Relaxed point defects in Zr11N15 (C2/m)

Each is one defect in a periodic cell, named by the atoms that it adds and removes. Nearby atoms may have rearranged, and its site needn't be the most stable one. Unless it was free, the lattice is the bulk crystal's, which may come from another functional.

One interstitial H atom (HN45Zr33, net moment 0.5 μB), relaxed in r2SCAN with the lattice free:
79
Lattice="-5.3728 -4.8813 0.0241 0 -9.7626 0 -3.2799 -19.5251 20.4059" pbc="T T T"
N -5.296 -14.645 0.198
Zr -1.417 -4.883 0.635
Zr -1.446 -11.438 0.669
Zr -1.446 -8.089 0.669
H -4.807 -14.645 1.11
N -2.784 -13.024 1.137
N -2.771 -9.764 1.131
N -2.784 -6.504 1.137
N -1.256 -11.393 2.864
N -1.256 -8.135 2.864
N -1.255 -4.883 2.868
Zr -2.582 -13.022 3.216
Zr -2.592 -9.764 3.197
Zr -2.582 -6.506 3.216
N -4.014 -14.645 4.134
N -4.01 -11.391 4.15
N -4.01 -8.137 4.15
Zr -5.453 -16.273 4.718
Zr -5.453 -13.018 4.718
Zr -5.451 -9.764 4.712
N -1.54 -13.017 5.315
N -1.538 -9.764 5.315
N -1.54 -6.511 5.315
Zr -2.944 -14.645 6.208
Zr -2.947 -11.39 6.203
Zr -2.947 -8.138 6.203
N -4.297 -16.269 6.579
N -4.297 -13.021 6.579
N -4.297 -9.764 6.58
N -2.802 -17.899 8.334
N -2.799 -14.645 8.333
N -2.802 -11.392 8.334
Zr -4.146 -19.527 8.693
Zr -4.146 -16.273 8.693
Zr -4.146 -13.017 8.693
N -5.556 -21.154 9.604
N -5.556 -17.899 9.604
N -5.556 -14.645 9.604
Zr -7.007 -22.781 10.204
Zr -7.007 -19.527 10.204
Zr -7.007 -16.272 10.204
N -3.084 -19.527 10.78
N -3.084 -16.272 10.779
N -3.084 -13.019 10.779
Zr -4.495 -21.154 11.69
Zr -4.495 -17.899 11.69
Zr -4.495 -14.645 11.691
N -5.84 -19.527 12.05
N -5.839 -22.781 12.05
N -5.839 -16.272 12.05
N -4.342 -24.408 13.805
N -4.343 -21.153 13.804
N -4.343 -17.901 13.804
Zr -5.692 -26.034 14.18
Zr -5.692 -22.782 14.18
Zr -5.696 -19.527 14.176
N -7.1 -27.66 15.07
N -7.103 -24.408 15.072
N -7.1 -21.156 15.07
Zr -3.19 -24.408 15.673
Zr -3.187 -21.155 15.662
Zr -3.187 -17.898 15.662
N -4.63 -26.034 16.236
N -4.63 -22.782 16.236
N -4.628 -19.527 16.239
Zr -6.051 -27.668 17.167
Zr -6.054 -24.408 17.188
Zr -6.051 -21.148 17.167
N -7.376 -29.289 17.513
N -7.389 -26.042 17.522
N -7.389 -22.773 17.522
N -5.861 -27.662 19.252
N -5.896 -24.408 19.25
N -5.861 -21.154 19.252
Zr -7.236 -29.289 19.745
Zr -7.216 -26.087 19.702
Zr -7.216 -22.729 19.702
N -3.282 -26.032 20.369
N -3.282 -22.784 20.369
